Relaxed structures from a DFT study of cyclo[CCHCHCHCH] adsorbed on Al/Sc-terminated Al3Sc(111) precovered with 10.3 N per nm²

They can include metastable forms and reference structures, such as a clean host or a free molecule. Learned potentials proposed many of the starting structures, and made any amorphous part.

A slab (Al48N12Sc16), relaxed in rev-vdW-DF2 with the first 32 atoms held:
76
Lattice="11.5808 0 0 -5.7904 10.0292 0 0 0 22.5" pbc="T T F"
Sc 0 0 6
Al 2.895 0 6
Sc 5.79 0 6
Al 8.686 0 6
Al -1.448 2.507 6
Al 1.448 2.507 6
Al 4.343 2.507 6
Al 7.238 2.507 6
Sc -2.895 5.015 6
Al 0 5.015 6
Sc 2.895 5.015 6
Al 5.79 5.015 6
Al -4.343 7.522 6
Al -1.448 7.522 6
Al 1.448 7.522 6
Al 4.343 7.522 6
Al 1.448 0.836 8.364
Al 4.343 0.836 8.364
Al 7.238 0.836 8.364
Al 10.133 0.836 8.364
Sc 0 3.343 8.364
Al 2.895 3.343 8.364
Sc 5.79 3.343 8.364
Al 8.686 3.343 8.364
Al -1.448 5.85 8.364
Al 1.448 5.85 8.364
Al 4.343 5.85 8.364
Al 7.238 5.85 8.364
Sc -2.895 8.358 8.364
Al 0 8.358 8.364
Sc 2.895 8.358 8.364
Al 5.79 8.358 8.364
Al 1.471 9.191 10.568
Al -0.066 1.741 10.705
Al 4.293 4.219 10.726
Al 2.937 6.691 10.728
Al 4.323 9.138 10.728
Al -4.411 9.16 10.699
Sc 2.75 1.713 10.758
Al 5.75 1.758 10.829
Al -1.451 4.204 10.759
Al 1.404 4.216 10.758
Al 7.247 4.201 10.767
Al -2.902 6.68 10.754
Sc 0.057 6.697 10.838
Al -1.475 9.192 10.78
Sc 8.711 1.633 10.862
Sc 5.768 6.693 11.345
N 5.758 1.794 12.807
N -1.513 9.142 12.76
Al -3.16 9.845 13.033
Sc 0.359 9.861 13.012
Sc 11.406 0.041 13.071
N 2.684 1.625 13.063
Al 1.194 2.687 13.141
Al -1.356 2.682 13.16
Al -0.07 4.905 13.182
N 8.764 1.538 13.259
Al 4.208 2.568 13.303
Al 7.278 2.635 13.32
Sc 8.539 5.149 13.322
Sc 2.811 5.236 13.314
N 0.244 6.733 13.353
Al -1.447 7.442 13.356
N 5.828 6.703 13.731
Al -4.267 7.757 14.061
N 4.163 4.082 14.209
Al 5.731 4.918 14.265
Al 8.75 0.102 14.414
N 7.28 4.049 14.399
N -2.767 6.836 14.383
Al 4.366 7.609 14.39
Al 1.437 7.575 14.489
N 4.569 9.37 14.607
N 2.918 6.654 14.722
N 1.369 9.351 14.673

A slab (Al48N12Sc16), relaxed in rev-vdW-DF2 with the first 32 atoms held:
76
Lattice="11.5808 0 0 -5.7904 10.0292 0 0 0 22.5" pbc="T T F"
Sc 0 0 6
Al 2.895 0 6
Sc 5.79 0 6
Al 8.686 0 6
Al -1.448 2.507 6
Al 1.448 2.507 6
Al 4.343 2.507 6
Al 7.238 2.507 6
Sc -2.895 5.015 6
Al 0 5.015 6
Sc 2.895 5.015 6
Al 5.79 5.015 6
Al -4.343 7.522 6
Al -1.448 7.522 6
Al 1.448 7.522 6
Al 4.343 7.522 6
Al 1.448 0.836 8.364
Al 4.343 0.836 8.364
Al 7.238 0.836 8.364
Al 10.133 0.836 8.364
Sc 0 3.343 8.364
Al 2.895 3.343 8.364
Sc 5.79 3.343 8.364
Al 8.686 3.343 8.364
Al -1.448 5.85 8.364
Al 1.448 5.85 8.364
Al 4.343 5.85 8.364
Al 7.238 5.85 8.364
Sc -2.895 8.358 8.364
Al 0 8.358 8.364
Sc 2.895 8.358 8.364
Al 5.79 8.358 8.364
Al 1.454 4.143 10.637
Al 2.934 6.676 10.641
Al -0.092 1.632 10.698
Al 5.71 1.665 10.679
Al -1.438 4.12 10.72
Al 7.186 4.221 10.713
Al -4.313 9.194 10.662
Al 1.439 9.19 10.665
Al 4.235 9.215 10.715
Sc 2.808 1.651 10.842
Al -2.825 6.662 10.753
Al 4.321 4.231 10.945
Sc 5.807 6.8 10.886
Al -1.397 9.149 10.939
Sc 8.588 1.68 10.955
Sc 0.108 6.601 10.959
N 4.338 4.243 12.893
N -1.409 9.033 12.93
Sc 5.762 9.829 13.003
N 2.768 1.611 13.064
Al -1.274 2.536 13.051
Sc 8.682 4.864 13.062
N 5.773 6.995 13.218
Al -4.045 7.515 13.156
Sc 6.085 0.134 13.266
Sc 2.522 5.179 13.31
N 0.352 6.57 13.327
Al -3.003 9.83 13.301
Al 4.329 2.503 13.379
Al 5.811 5.162 13.415
Al -1.411 7.239 13.352
N 8.647 1.837 13.586
Al 1.222 2.34 13.752
Al -0.221 4.855 14.002
N 5.636 1.784 14.32
Al 7.151 2.709 14.254
N 7.199 4.495 14.326
Al 1.569 7.57 14.337
Al 4.445 7.643 14.303
Al 8.824 0.164 14.363
N 1.313 3.987 14.411
N 3.05 6.615 14.61
N 1.502 9.307 14.593
N 4.617 9.41 14.551

A slab (Al48N12Sc16), relaxed in rev-vdW-DF2 with the first 32 atoms held:
76
Lattice="11.5808 0 0 -5.7904 10.0292 0 0 0 22.5" pbc="T T F"
Sc 0 0 6
Al 2.895 0 6
Sc 5.79 0 6
Al 8.686 0 6
Al -1.448 2.507 6
Al 1.448 2.507 6
Al 4.343 2.507 6
Al 7.238 2.507 6
Sc -2.895 5.015 6
Al 0 5.015 6
Sc 2.895 5.015 6
Al 5.79 5.015 6
Al -4.343 7.522 6
Al -1.448 7.522 6
Al 1.448 7.522 6
Al 4.343 7.522 6
Al 1.448 0.836 8.364
Al 4.343 0.836 8.364
Al 7.238 0.836 8.364
Al 10.133 0.836 8.364
Sc 0 3.343 8.364
Al 2.895 3.343 8.364
Sc 5.79 3.343 8.364
Al 8.686 3.343 8.364
Al -1.448 5.85 8.364
Al 1.448 5.85 8.364
Al 4.343 5.85 8.364
Al 7.238 5.85 8.364
Sc -2.895 8.358 8.364
Al 0 8.358 8.364
Sc 2.895 8.358 8.364
Al 5.79 8.358 8.364
Al 7.251 4.139 10.647
Al 1.444 9.209 10.634
Al -0.094 1.705 10.669
Al 5.72 1.675 10.725
Al 1.39 4.25 10.708
Al 2.995 6.641 10.702
Al -2.803 6.707 10.685
Al -4.31 9.154 10.675
Al -1.463 9.209 10.676
Al 4.339 4.127 10.751
Sc 8.589 1.647 10.898
Sc 2.802 1.692 10.882
Sc 5.908 6.583 10.887
Al 4.354 9.133 10.851
Al -1.475 4.246 11.033
Sc 0.079 6.798 11.03
N 4.296 9.136 12.836
Sc 0.233 0.139 13.042
N -1.52 4.233 13.002
Al -2.782 9.797 13.003
Sc 0.103 9.82 13.032
N 8.505 1.672 13.134
Al 4.425 2.45 13.101
Al 4.356 7.347 13.144
Sc 2.793 4.89 13.199
N 6.022 6.521 13.207
N 2.734 1.613 13.317
Al 10.108 2.485 13.445
Sc 8.233 5.211 13.352
N 0.055 6.899 13.418
Al -0.022 5.065 13.548
Al 2.911 9.972 13.614
Al 6.947 2.404 13.767
Al -1.549 7.689 13.846
Al 5.505 4.84 13.952
Al -4.349 7.765 13.977
Al 1.351 2.47 14.218
N 3.138 6.593 14.211
Al 1.601 7.505 14.221
N -0.207 1.578 14.337
N 1.325 4.233 14.366
N 1.482 9.284 14.412
N 7.024 4.033 14.467
N -2.923 6.799 14.519

A slab (Al48C5H4N12Sc16), relaxed in rev-vdW-DF2 with the first 32 atoms held:
85
Lattice="11.5808 0 0 -5.7904 10.0292 0 0 0 25" pbc="T T F"
Sc 0 0 6
Al 2.895 0 6
Sc 5.79 0 6
Al 8.686 0 6
Al -1.448 2.507 6
Al 1.448 2.507 6
Al 4.343 2.507 6
Al 7.238 2.507 6
Sc -2.895 5.015 6
Al 0 5.015 6
Sc 2.895 5.015 6
Al 5.79 5.015 6
Al -4.343 7.522 6
Al -1.448 7.522 6
Al 1.448 7.522 6
Al 4.343 7.522 6
Al 1.448 0.836 8.364
Al 4.343 0.836 8.364
Al 7.238 0.836 8.364
Al 10.133 0.836 8.364
Sc 0 3.343 8.364
Al 2.895 3.343 8.364
Sc 5.79 3.343 8.364
Al 8.686 3.343 8.364
Al -1.448 5.85 8.364
Al 1.448 5.85 8.364
Al 4.343 5.85 8.364
Al 7.238 5.85 8.364
Sc -2.895 8.358 8.364
Al 0 8.358 8.364
Sc 2.895 8.358 8.364
Al 5.79 8.358 8.364
Al -0.03 1.663 10.648
Al -1.381 4.158 10.642
Al 1.48 4.149 10.669
Al 7.178 4.257 10.656
Al 2.883 6.707 10.664
Al -4.325 9.161 10.654
Al -1.355 9.198 10.669
Sc 2.836 1.608 10.848
Al 5.735 1.648 10.771
Al -2.863 6.659 10.805
Al 4.221 9.306 10.783
Sc 8.64 1.791 10.884
Sc 5.721 6.786 10.861
Al 4.326 4.153 10.982
Sc 0.067 6.638 11.016
Al 1.293 9.343 11.51
N -2.668 6.672 12.759
Sc 0.354 0.132 13.03
Al -1.069 2.572 12.975
N 4.417 4.132 12.951
Al -2.497 9.734 13.044
Sc 8.711 4.644 13.074
N 5.835 6.861 13.113
Al -4.13 7.719 13.1
N 2.748 1.479 13.211
N 0.27 6.573 13.211
N 8.718 2.077 13.309
Al 4.42 2.332 13.307
Sc 2.686 5.203 13.288
Al 8.868 0.226 13.43
Al 5.851 5.086 13.518
N 1.46 9.351 13.489
Al -1.332 7.393 13.784
Al 1.386 2.495 13.907
Al -0.094 4.845 13.882
Al 4.488 7.781 13.932
Al 1.543 7.626 14.091
N 4.6 9.565 14.122
Al 7.18 2.623 14.192
N 7.242 4.402 14.387
N 3.096 6.815 14.405
N 5.644 1.774 14.51
N 1.46 4.156 14.506
Sc -0.045 9.891 14.886
C -1.006 7.74 15.708
H 1.052 6.825 16.035
C 0.391 7.704 16.113
H -2.605 9.15 16.371
C -1.579 8.792 16.476
C 0.628 8.73 17.087
C -0.598 9.384 17.318
H 1.567 8.911 17.607
H 5.033 0.184 18.006

A slab (Al48C5H4N12Sc16), relaxed in rev-vdW-DF2 with the first 32 atoms held:
85
Lattice="11.5808 0 0 -5.7904 10.0292 0 0 0 25" pbc="T T F"
Sc 0 0 6
Al 2.895 0 6
Sc 5.79 0 6
Al 8.686 0 6
Al -1.448 2.507 6
Al 1.448 2.507 6
Al 4.343 2.507 6
Al 7.238 2.507 6
Sc -2.895 5.015 6
Al 0 5.015 6
Sc 2.895 5.015 6
Al 5.79 5.015 6
Al -4.343 7.522 6
Al -1.448 7.522 6
Al 1.448 7.522 6
Al 4.343 7.522 6
Al 1.448 0.836 8.364
Al 4.343 0.836 8.364
Al 7.238 0.836 8.364
Al 10.133 0.836 8.364
Sc 0 3.343 8.364
Al 2.895 3.343 8.364
Sc 5.79 3.343 8.364
Al 8.686 3.343 8.364
Al -1.448 5.85 8.364
Al 1.448 5.85 8.364
Al 4.343 5.85 8.364
Al 7.238 5.85 8.364
Sc -2.895 8.358 8.364
Al 0 8.358 8.364
Sc 2.895 8.358 8.364
Al 5.79 8.358 8.364
Al -1.446 4.105 10.625
Al 1.473 4.148 10.632
Al -0.045 1.619 10.685
Al 5.751 1.567 10.659
Al 7.212 4.235 10.685
Al 2.845 6.643 10.695
Al -2.901 6.668 10.661
Al -4.297 9.183 10.678
Al 4.231 9.23 10.706
Sc 2.836 1.66 10.826
Sc 8.638 1.721 10.883
Al 4.38 4.202 10.891
Sc 5.768 6.792 10.861
Sc -0.042 6.518 11.063
Al -1.377 9.144 11.132
Al 1.376 9.151 11.254
N 4.562 4.12 12.847
N 2.886 1.681 13.001
Al -1.161 2.517 12.961
Sc -2.715 4.935 12.98
Sc 5.782 9.783 13.017
Al -4.011 7.502 13.067
N -1.441 9.055 13.08
N 8.706 1.825 13.185
Al 4.602 2.317 13.155
N 5.809 6.927 13.179
N 1.45 9.084 13.202
Sc 2.688 4.832 13.288
N -0.112 6.343 13.291
Al -3.048 9.894 13.274
Al 8.764 0.014 13.439
Al 5.974 5.107 13.381
Al 1.329 2.163 13.905
Al 1.36 7.383 13.89
Al 7.311 2.644 14.029
Al -0.137 4.628 14.036
Al -1.581 7.383 13.976
Al 4.316 7.556 14.039
N 7.405 4.428 14.209
N 5.81 1.749 14.347
N 2.896 6.544 14.264
N 4.37 9.328 14.307
N 1.396 3.849 14.51
Sc -0.043 9.811 14.51
C -0.976 7.912 15.786
H 1.052 6.906 15.975
C 0.456 7.832 16.012
C -1.383 9.098 16.453
H -2.399 9.503 16.45
C 0.875 8.954 16.805
C -0.263 9.727 17.077
H 1.886 9.137 17.168
H 5.507 0.627 17.644

A slab (Al48N12Sc16), relaxed in rev-vdW-DF2 with the first 32 atoms held:
76
Lattice="11.5808 0 0 -5.7904 10.0292 0 0 0 25" pbc="T T F"
Sc 0 0 6
Al 2.895 0 6
Sc 5.79 0 6
Al 8.686 0 6
Al -1.448 2.507 6
Al 1.448 2.507 6
Al 4.343 2.507 6
Al 7.238 2.507 6
Sc -2.895 5.015 6
Al 0 5.015 6
Sc 2.895 5.015 6
Al 5.79 5.015 6
Al -4.343 7.522 6
Al -1.448 7.522 6
Al 1.448 7.522 6
Al 4.343 7.522 6
Al 1.448 0.836 8.364
Al 4.343 0.836 8.364
Al 7.238 0.836 8.364
Al 10.133 0.836 8.364
Sc 0 3.343 8.364
Al 2.895 3.343 8.364
Sc 5.79 3.343 8.364
Al 8.686 3.343 8.364
Al -1.448 5.85 8.364
Al 1.448 5.85 8.364
Al 4.343 5.85 8.364
Al 7.238 5.85 8.364
Sc -2.895 8.358 8.364
Al 0 8.358 8.364
Sc 2.895 8.358 8.364
Al 5.79 8.358 8.364
Al -1.429 4.115 10.649
Al -0.039 1.616 10.669
Al 5.732 1.608 10.675
Al 1.484 4.115 10.652
Al 7.172 4.236 10.687
Al -2.876 6.645 10.731
Al 2.887 6.637 10.713
Al -4.302 9.159 10.691
Al 4.229 9.232 10.716
Sc 8.64 1.76 10.843
Sc 0.024 6.538 10.83
Sc 2.826 1.63 10.854
Sc 5.773 6.777 10.884
Al 4.363 4.189 10.968
Al -1.368 9.156 11.041
Al 1.379 9.239 11.074
N 4.508 4.019 12.939
Al -1.127 2.514 12.952
Sc 8.702 4.675 13.02
Sc 5.78 9.801 13.018
N 2.835 1.612 13.08
N -1.423 9.06 13.082
N 1.48 9.186 13.086
N 8.685 1.951 13.223
Al 4.566 2.208 13.195
N 0.072 6.417 13.178
Al -1.573 7.211 13.157
Al 1.64 7.367 13.197
Al -4.1 7.464 13.19
Al 8.809 0.109 13.323
N 5.751 6.885 13.27
Al -3.072 9.824 13.271
Sc 2.677 4.813 13.382
Al 5.892 5.059 13.429
Al 1.287 2.176 13.941
Al -0.181 4.746 13.984
Al 7.217 2.552 14.14
Al 4.305 7.601 14.135
N 7.255 4.334 14.333
N 2.859 6.607 14.279
N 4.339 9.389 14.296
N 5.759 1.541 14.405
Sc 0.011 9.622 14.386
N 1.301 3.87 14.514
